Relaxed point defects in BeSiN2 (P41212)

Each is one defect in a periodic cell, named by the atoms that it adds and removes. Nearby atoms may have rearranged, and its site needn't be the most stable one. Unless it was free, the lattice is the bulk crystal's, which may come from another functional.

One interstitial Ne atom (Be32N64NeSi32), loosely relaxed in r2SCAN:
129
Lattice="0 9.831 -5.7274 9.831 0 -5.7274 -9.831 0 -5.7274" pbc="T T T"
N -0.952 5.827 -14.294
Be 0.864 5.768 -14.306
N 0.898 8.863 -14.324
Si -0.846 9 -14.313
Si 4.067 8.978 -14.313
N -3.366 6.433 -12.867
N 1.556 6.423 -12.868
Si -1.623 6.546 -12.882
Si 3.302 6.538 -12.878
Be 1.579 8.245 -12.874
Be -3.335 8.266 -12.889
N -1.532 8.294 -12.892
N 3.391 8.291 -12.885
Be -0.892 4.046 -11.452
Si -4.066 5.746 -11.454
Si 0.832 5.758 -11.452
N -5.813 5.893 -11.473
N -0.913 5.877 -11.466
N 4.015 5.878 -11.463
Si 0.792 0.846 -11.449
N -3.987 4.006 -11.436
N 0.905 4.018 -11.433
Si 5.748 5.751 -11.448
Be -5.636 8.346 -11.417
N -4.041 8.926 -11.422
N 0.941 8.916 -11.425
N 5.847 8.922 -11.428
Be 8.917 8.931 -11.442
Be -0.871 8.966 -11.448
Be 4.03 8.956 -11.441
Ne -6.965 9.791 -11.363
N -3.402 1.55 -10.037
Be -1.585 1.584 -10.018
N 1.495 1.569 -10.043
Be 3.435 1.746 -10.028
Si -3.309 3.292 -10.016
Si 1.581 3.303 -10.019
N -1.57 3.408 -10.003
N 3.304 3.487 -9.981
N -8.337 6.409 -10.037
Be -6.525 6.439 -9.983
N -3.4 6.477 -10.041
Be -1.583 6.505 -10.022
N 1.515 6.464 -10.032
Be 3.339 6.493 -10.023
N 6.426 6.465 -10.032
Be 8.237 6.494 -10.017
Si -8.258 8.145 -10.004
Si -3.297 8.224 -10.005
Si 1.618 8.208 -10.007
Si 6.517 8.208 -10.011
N -1.563 8.339 -10.002
N 3.356 8.333 -9.986
N 8.255 8.316 -9.987
N -6.474 8.175 -9.941
Be -4.021 0.875 -8.58
N -0.916 0.911 -8.581
Be 0.887 0.879 -8.601
N 3.976 0.907 -8.603
N -4.029 3.966 -8.604
N 0.877 3.972 -8.599
N 5.81 3.955 -8.612
Si -5.77 4.116 -8.609
Si -0.859 4.084 -8.587
Si 4.07 4.086 -8.591
Si 8.972 4.082 -8.592
N -5.838 5.842 -8.571
Be -4.04 5.805 -8.584
N -0.956 5.83 -8.577
Be 0.858 5.78 -8.594
N 3.984 5.816 -8.578
Be 5.794 5.791 -8.591
N -4.02 8.885 -8.595
N 0.9 8.873 -8.587
N 5.807 8.888 -8.597
Si -0.843 9.003 -8.578
Si 4.068 9 -8.564
N -5.848 0.924 -8.535
N -3.301 1.479 -7.161
Si -1.587 1.616 -7.161
Si 3.303 1.618 -7.17
Si 8.202 1.626 -7.159
Si -6.492 1.761 -7.157
Be -3.335 3.319 -7.156
Be 1.564 3.322 -7.163
Be 6.484 3.329 -7.162
Be -8.287 3.362 -7.161
N -1.523 3.365 -7.175
N 3.396 3.369 -7.175
N 8.294 3.371 -7.175
N -6.521 3.488 -7.228
Si -1.632 6.536 -7.158
Si 3.271 6.487 -7.189
N 3.411 8.204 -7.181
N -1.54 8.28 -7.177
N -8.258 1.528 -7.117
N 1.564 1.503 -7.145
N 6.462 1.511 -7.143
N -3.37 6.429 -7.137
N 1.536 6.391 -7.14
Be -3.349 8.246 -7.149
Be 1.53 8.201 -7.142
Si 0.859 0.831 -5.721
Si 5.755 0.834 -5.724
Si -4.059 0.897 -5.728
N 8.894 0.945 -5.742
N -0.875 0.952 -5.74
N 4.013 0.951 -5.745
N -5.591 1.536 -5.745
Be -5.79 3.996 -5.736
N -3.973 4.011 -5.711
Be -0.896 4.026 -5.727
N 0.923 3.981 -5.714
Be 4.041 4.015 -5.728
Si 0.813 5.718 -5.727
N -0.921 5.856 -5.743
N 0.839 8.875 -5.684
N -3.325 1.525 -4.291
N 1.535 1.542 -4.301
Be -1.559 1.579 -4.288
Be 3.34 1.578 -4.286
Si -3.296 3.28 -4.301
Si 1.606 3.288 -4.291
N -1.558 3.409 -4.279
N 3.351 3.42 -4.29
Be -4.023 0.867 -2.867
N 0.875 3.964 -2.885
N -0.919 0.915 -2.831
Be 0.901 0.883 -2.838

One interstitial Ne atom (Be32N64NeSi32, charge +2, atomic moments summing to 1.4 μB), loosely relaxed in r2SCAN:
129
Lattice="0 9.831 -5.7274 9.831 0 -5.7274 -9.831 0 -5.7274" pbc="T T T"
Be 0.864 5.769 -14.306
N 0.907 8.867 -14.335
Si -0.845 8.977 -14.322
N -3.374 6.432 -12.87
N 1.546 6.431 -12.872
Si -1.628 6.539 -12.887
Si 3.288 6.537 -12.881
Be -3.332 8.242 -12.909
Be 1.578 8.245 -12.873
N -1.531 8.29 -12.898
N 3.399 8.286 -12.89
Si 0.717 0.802 -11.499
Be -0.905 4.051 -11.456
Be 4.018 4.081 -11.469
Si -4.074 5.739 -11.458
Si 5.746 5.749 -11.453
Si 0.822 5.775 -11.457
N -5.821 5.886 -11.477
N -0.92 5.869 -11.47
N 4.001 5.862 -11.463
Be -0.867 8.954 -11.456
N -3.985 4.002 -11.439
N 0.93 4.029 -11.44
Be -5.65 8.371 -11.409
N -4.038 8.919 -11.418
N 0.941 8.917 -11.429
N 5.848 8.917 -11.431
Be 4.03 8.95 -11.442
N -3.413 1.544 -10.047
Be -1.611 1.579 -10.03
N 1.202 1.624 -10.011
Be 3.838 1.855 -9.967
Si -3.303 3.286 -10.025
Si 1.577 3.346 -10.016
N -1.561 3.399 -10.009
N 3.33 3.424 -9.987
N -8.339 6.404 -10.035
Be -6.523 6.421 -9.985
N -3.412 6.468 -10.043
Be -1.583 6.499 -10.027
N 1.506 6.467 -10.035
Be 3.33 6.509 -10.025
N 6.42 6.455 -10.036
Be 8.237 6.479 -10.02
Si -8.249 8.126 -10.008
N -6.455 8.157 -9.95
Si -3.285 8.199 -9.993
Si 1.617 8.21 -10.01
Si 6.519 8.199 -10.019
N -1.559 8.334 -10.01
N 3.359 8.324 -9.982
N 8.259 8.305 -9.996
Be 0.868 0.847 -8.553
N -5.853 0.913 -8.568
Be -4.017 0.863 -8.605
N -0.939 0.898 -8.596
N 3.968 0.906 -8.619
N -4.01 3.96 -8.607
N 0.892 3.988 -8.595
N 5.807 3.961 -8.619
Si -5.745 4.1 -8.613
Si -0.856 4.094 -8.598
Si 4.074 4.108 -8.561
Si 8.985 4.082 -8.586
N -5.853 5.82 -8.56
Be -4.041 5.797 -8.584
N -0.959 5.832 -8.582
Be 0.852 5.811 -8.594
N 3.962 5.83 -8.578
Be 5.793 5.8 -8.594
N 8.878 5.822 -8.569
N -4.009 8.884 -8.597
N 0.9 8.882 -8.592
N 5.81 8.88 -8.601
Si -5.749 8.957 -8.585
Si -0.844 8.997 -8.584
Si 4.072 8.993 -8.567
N -3.287 1.48 -7.181
N 6.442 1.511 -7.155
Si -1.564 1.64 -7.173
Si 3.29 1.62 -7.17
Si 8.176 1.633 -7.182
Si -6.541 1.717 -7.242
Be -3.316 3.346 -7.169
Be 1.566 3.332 -7.155
Be 6.477 3.334 -7.161
N -6.469 3.43 -7.203
N -1.51 3.377 -7.179
N 3.393 3.365 -7.176
N 8.297 3.369 -7.177
Si -1.635 6.531 -7.161
Si 3.257 6.507 -7.174
N -1.537 8.274 -7.182
N -8.261 1.502 -7.099
N 1.552 1.503 -7.144
Be -8.287 3.367 -7.15
N -3.377 6.422 -7.14
N 1.527 6.415 -7.138
Be -3.343 8.24 -7.144
Be 1.534 8.229 -7.141
N 3.398 8.26 -7.142
Si -3.934 0.832 -5.76
N 4.003 0.941 -5.761
N 8.848 0.929 -5.762
N -5.56 1.451 -5.805
Si 0.851 0.827 -5.717
Si 5.745 0.827 -5.732
N -0.89 0.954 -5.747
N -3.984 3.994 -5.714
Be -0.882 4.035 -5.729
N 0.931 3.986 -5.712
Be 4.041 4.019 -5.726
Si 0.811 5.722 -5.731
N -0.924 5.852 -5.747
Be -0.921 8.896 -5.721
N 0.863 8.881 -5.687
Ne -7.035 0.216 -5.162
N -3.358 1.536 -4.307
N 1.526 1.543 -4.302
Be -1.538 1.598 -4.291
Be 3.334 1.577 -4.314
Si -3.276 3.303 -4.299
Si 1.613 3.29 -4.292
N -1.546 3.407 -4.28
N 3.36 3.408 -4.283
Be -3.99 0.838 -2.859
Be 0.883 0.868 -2.861
N 0.893 3.957 -2.874
N -0.933 0.913 -2.841

One interstitial Ne atom (Be32N64NeSi32, charge +1, atomic moments summing to 0.7 μB), loosely relaxed in r2SCAN:
129
Lattice="0 9.831 -5.7274 9.831 0 -5.7274 -9.831 0 -5.7274" pbc="T T T"
Be 0.812 5.834 -14.309
N 0.902 8.893 -14.335
Si -0.841 8.986 -14.317
N -3.391 6.432 -12.871
Si -1.654 6.544 -12.885
Si 3.297 6.569 -12.876
Be -3.347 8.25 -12.885
N -1.523 8.277 -12.902
Be 1.554 8.264 -12.875
N 3.4 8.29 -12.898
N 1.51 6.495 -12.85
N -0.895 0.934 -11.474
Si -4.085 5.751 -11.45
N 4.019 5.836 -11.48
Si 5.766 5.775 -11.452
N -0.957 5.863 -11.468
Si 0.845 0.822 -11.426
N -3.967 4.002 -11.438
N 0.815 4.003 -11.382
Be -0.941 4.064 -11.413
Si 0.778 5.783 -11.436
N -8.868 8.924 -11.436
Be -5.788 8.902 -11.443
N -3.969 8.909 -11.436
Be -0.884 8.946 -11.448
N 0.936 8.926 -11.423
Be 4.035 8.944 -11.448
N 5.859 8.925 -11.436
N -3.405 1.546 -10.036
N 1.513 1.547 -10.025
Be -1.567 1.564 -10.016
Be 3.324 1.551 -10.015
Si -3.26 3.282 -10.043
Si 1.597 3.29 -10.014
N -1.54 3.374 -10
N 3.357 3.385 -10.027
N -8.33 6.456 -10.021
Be -6.495 6.466 -10.007
N -3.407 6.475 -10.04
Be -1.599 6.493 -10.01
N 1.495 6.459 -10.029
Be 3.332 6.467 -10.026
N 6.424 6.477 -10.032
Be 8.238 6.502 -10.03
Si -8.207 8.201 -10.01
Si -3.292 8.214 -10.017
Si 1.621 8.203 -10.019
Si 6.538 8.216 -10.022
N -6.462 8.28 -9.99
N -1.549 8.308 -9.997
N 3.366 8.276 -10.012
N 8.282 8.313 -10.01
Si -5.612 4.071 -8.655
Be -4.032 0.853 -8.59
N -0.948 0.896 -8.569
Be 0.871 0.871 -8.578
N 3.967 0.896 -8.57
Be 5.783 0.872 -8.588
N -3.907 4.01 -8.634
N 0.913 3.967 -8.589
N 5.817 3.96 -8.606
Si -0.832 4.064 -8.585
Si 4.068 4.057 -8.59
Si 8.916 4.093 -8.63
Be -4.004 5.833 -8.585
N -0.948 5.807 -8.571
Be 0.872 5.785 -8.578
N 3.959 5.796 -8.573
Be 5.778 5.794 -8.591
N 8.846 5.827 -8.575
N -4.008 8.891 -8.604
N 0.92 8.894 -8.597
Si 4.081 8.938 -8.595
N 5.824 8.882 -8.606
Si -5.751 8.987 -8.589
Si -0.83 8.981 -8.586
N -5.839 5.798 -8.549
Si -6.507 1.512 -7.151
Si -1.624 1.605 -7.154
Si 3.286 1.601 -7.153
Si 8.196 1.592 -7.159
N -5.883 3.154 -7.161
Be -3.294 3.343 -7.156
N -1.501 3.345 -7.172
N 3.398 3.344 -7.172
Be 6.463 3.314 -7.155
N 8.35 3.34 -7.174
Ne -7.415 4.429 -7.164
Si -1.613 6.529 -7.155
Si 3.287 6.502 -7.152
Be 1.586 8.231 -7.153
N 3.409 8.241 -7.171
Be -3.329 8.259 -7.156
N -1.503 8.273 -7.17
N -3.377 1.513 -7.136
N 1.544 1.508 -7.133
N 6.46 1.514 -7.137
N -8.273 1.589 -7.124
Be -8.939 3.163 -7.127
Be 1.575 3.324 -7.146
N -3.358 6.447 -7.137
N 1.544 6.421 -7.13
Si -4.079 0.812 -5.72
Si 0.829 0.832 -5.721
Si 5.745 0.832 -5.721
N -5.837 0.867 -5.719
N -0.915 0.931 -5.737
N 4.004 0.931 -5.737
Be -5.656 3.989 -5.678
N -3.914 4.033 -5.7
Be -0.887 4.024 -5.729
N 0.947 4.001 -5.698
Be 4.025 4.02 -5.724
Si 0.832 5.743 -5.715
N -0.911 5.844 -5.738
N 3.999 5.825 -5.732
Be -0.871 8.94 -5.727
N -3.418 1.543 -4.309
N 1.515 1.541 -4.307
Be 3.32 1.542 -4.289
Be -1.584 1.562 -4.296
Si -3.3 3.28 -4.29
Si 1.595 3.281 -4.278
N -1.577 3.38 -4.293
N 3.355 3.377 -4.23
N 3.946 0.839 -2.859
Be 0.886 0.861 -2.877
N 0.796 3.932 -2.901
N -0.938 0.897 -2.843
